Relaxed structures from a DFT study of SiH4 adsorbed on bare amorphous HfO2

They can include metastable forms and reference structures, such as a clean host or a free molecule. Learned potentials proposed many of the starting structures, and made any amorphous part.

A slab (H10Hf28O59Si), relaxed in r2SCAN+rVV10 with the first 49 atoms held:
98
Lattice="11.0452 0 0 -0.3012 10.8186 0 0 0 28" pbc="T T F"
H 3.936 6.808 5
O 4.146 7.473 5.655
H 0.503 1.544 6.021
H 2.618 3.776 6.006
O 1.034 0.885 6.479
O 1.971 3.436 6.627
H 6.892 8.544 6.691
O 1.544 9.102 6.869
O 9.528 8.735 7.066
Hf 3.057 7.979 7.209
H 4.377 10.627 7.22
O 2.018 6.307 7.3
O 4.565 9.685 7.311
O 6.901 8.257 7.61
Hf -0.088 9.996 7.559
O 10.165 4.413 7.75
Hf 2.333 1.742 7.914
O 4.261 1.958 7.916
Hf 1.026 4.792 7.981
H 6.879 6.044 7.958
O 9.872 0.572 8.287
O 6.962 5.309 8.578
O 7.571 2.533 8.751
Hf 8.725 8.243 8.782
O 1.72 0.124 8.932
Hf 5.617 9.168 9.042
O 1.548 3.061 9.13
Hf 8.717 4.309 9.109
O 3.958 7.954 9.117
Hf 5.618 2.347 9.356
O 9.403 6.454 9.389
O 10.53 9.066 9.431
O 5.564 0.263 9.567
Hf 8.797 1.012 9.78
O 7.66 9.826 9.836
O 0.983 5.385 9.872
O 5.046 4.194 9.951
O 6.887 7.56 9.973
O 9.74 2.813 10.215
Hf 6.206 5.764 10.69
O 1.466 8.172 10.661
Hf 0.733 10.249 10.7
Hf -0.152 6.857 10.828
Hf 0.517 3.438 10.92
O 7.726 4.499 10.956
O 4.279 2.079 11.061
O 6.846 1.814 11.203
Hf 3.387 7.977 11.179
O 5.192 9.052 11.168
O 9.951 0.184 11.289
O 4.15 6.128 11.334
O 0.997 1.498 11.38
O 2.827 10.187 11.492
Hf 5.102 0.28 11.631
O 10.298 5.054 11.599
Hf 3.986 3.958 11.729
Hf 7.379 8.725 11.751
O 9.422 8.085 11.852
O 2.012 4.161 12.172
O 6.753 6.896 12.414
Hf 7.417 3.093 12.646
O 5.733 4.433 12.638
O 6.659 10.441 12.581
O 0.476 9.922 12.77
O 0.494 6.818 12.924
Hf 10.745 1.037 13.028
O -0.077 3.127 13.174
O 3.044 8.129 13.258
O 8.75 1.659 13.407
O 4.434 0.297 13.51
O 3.775 2.943 13.555
Hf 10.33 5.124 13.584
O 8.354 4.697 13.702
Hf 10.239 8.572 13.805
O 7.915 8.666 13.944
Hf 2.318 10.174 13.908
Hf 1.901 3.318 14.037
O 1.536 1.276 14.126
O 6.281 2.47 14.198
Hf 7.538 6.524 14.203
Hf 1.989 6.81 14.347
Hf 7.633 10.779 14.273
O 9.668 10.446 14.447
O 3.363 5.282 14.504
O 9.548 6.774 14.63
Hf 5.06 4.165 14.782
O 0.864 4.953 14.831
O 0.991 8.514 14.911
Hf 4.911 1.068 15.322
O 6.226 5.727 15.355
O 6.62 0.124 15.695
O 3.1 10.616 15.677
H 3.707 7.83 15.797
O 4.49 2.857 16.142
H 1.943 6.556 16.674
Si 3.143 7.362 17.098
H 4.092 6.439 17.749
H 2.693 8.485 17.935

A slab (H10Hf28O59Si), relaxed in r2SCAN+rVV10 with the first 49 atoms held:
98
Lattice="11.0452 0 0 -0.3012 10.8186 0 0 0 28" pbc="T T F"
H 3.936 6.808 5
O 4.146 7.473 5.655
H 0.503 1.544 6.021
H 2.618 3.776 6.006
O 1.034 0.885 6.479
O 1.971 3.436 6.627
H 6.892 8.544 6.691
O 1.544 9.102 6.869
O 9.528 8.735 7.066
Hf 3.057 7.979 7.209
H 4.377 10.627 7.22
O 2.018 6.307 7.3
O 4.565 9.685 7.311
O 6.901 8.257 7.61
Hf -0.088 9.996 7.559
O 10.165 4.413 7.75
Hf 2.333 1.742 7.914
O 4.261 1.958 7.916
Hf 1.026 4.792 7.981
H 6.879 6.044 7.958
O 9.872 0.572 8.287
O 6.962 5.309 8.578
O 7.571 2.533 8.751
Hf 8.725 8.243 8.782
O 1.72 0.124 8.932
Hf 5.617 9.168 9.042
O 1.548 3.061 9.13
Hf 8.717 4.309 9.109
O 3.958 7.954 9.117
Hf 5.618 2.347 9.356
O 9.403 6.454 9.389
O 10.53 9.066 9.431
O 5.564 0.263 9.567
Hf 8.797 1.012 9.78
O 7.66 9.826 9.836
O 0.983 5.385 9.872
O 5.046 4.194 9.951
O 6.887 7.56 9.973
O 9.74 2.813 10.215
Hf 6.206 5.764 10.69
O 1.466 8.172 10.661
Hf 0.733 10.249 10.7
Hf -0.152 6.857 10.828
Hf 0.517 3.438 10.92
O 7.726 4.499 10.956
O 4.279 2.079 11.061
O 6.846 1.814 11.203
Hf 3.387 7.977 11.179
O 5.192 9.052 11.168
O 9.943 0.192 11.286
O 4.165 6.133 11.322
O 0.994 1.492 11.373
Hf 5.141 0.291 11.647
O 10.317 5.049 11.611
O 2.806 10.189 11.552
Hf 7.392 8.717 11.75
Hf 4.011 3.957 11.754
O 9.41 8.097 11.834
O 2.04 4.095 12.148
O 6.772 6.889 12.415
Hf 7.471 3.125 12.619
O 5.77 4.426 12.638
O 6.683 10.449 12.576
O 0.467 9.932 12.722
O 0.444 6.861 12.942
Hf 10.747 1.046 13.023
O -0.06 3.129 13.183
O 3.085 8.129 13.26
O 8.749 1.66 13.403
O 4.46 0.189 13.543
O 3.826 2.845 13.575
Hf 10.392 5.161 13.603
O 8.4 4.717 13.687
Hf 10.279 8.55 13.806
Hf 2.276 10.081 13.764
O 7.921 8.665 13.949
Hf 1.933 3.274 14.012
O 1.549 1.243 14.11
O 6.316 2.524 14.201
O 3.448 5.258 14.228
Hf 7.579 6.538 14.206
Hf 7.667 10.764 14.27
Hf 2.121 6.769 14.444
O 9.693 10.449 14.429
O 9.575 6.784 14.676
Hf 5.094 4.24 14.762
O 0.961 4.944 14.813
O 1.04 8.652 14.813
Hf 4.993 1.219 15.195
O 6.268 5.749 15.357
O 6.632 0.22 15.66
O 3.064 10.684 15.732
O 4.494 2.92 16.112
H 2.657 7.049 16.187
H 1.185 0.236 17.045
Si 2.267 10.537 17.186
H 2.258 9.134 17.644
H 3.31 0.568 18.154
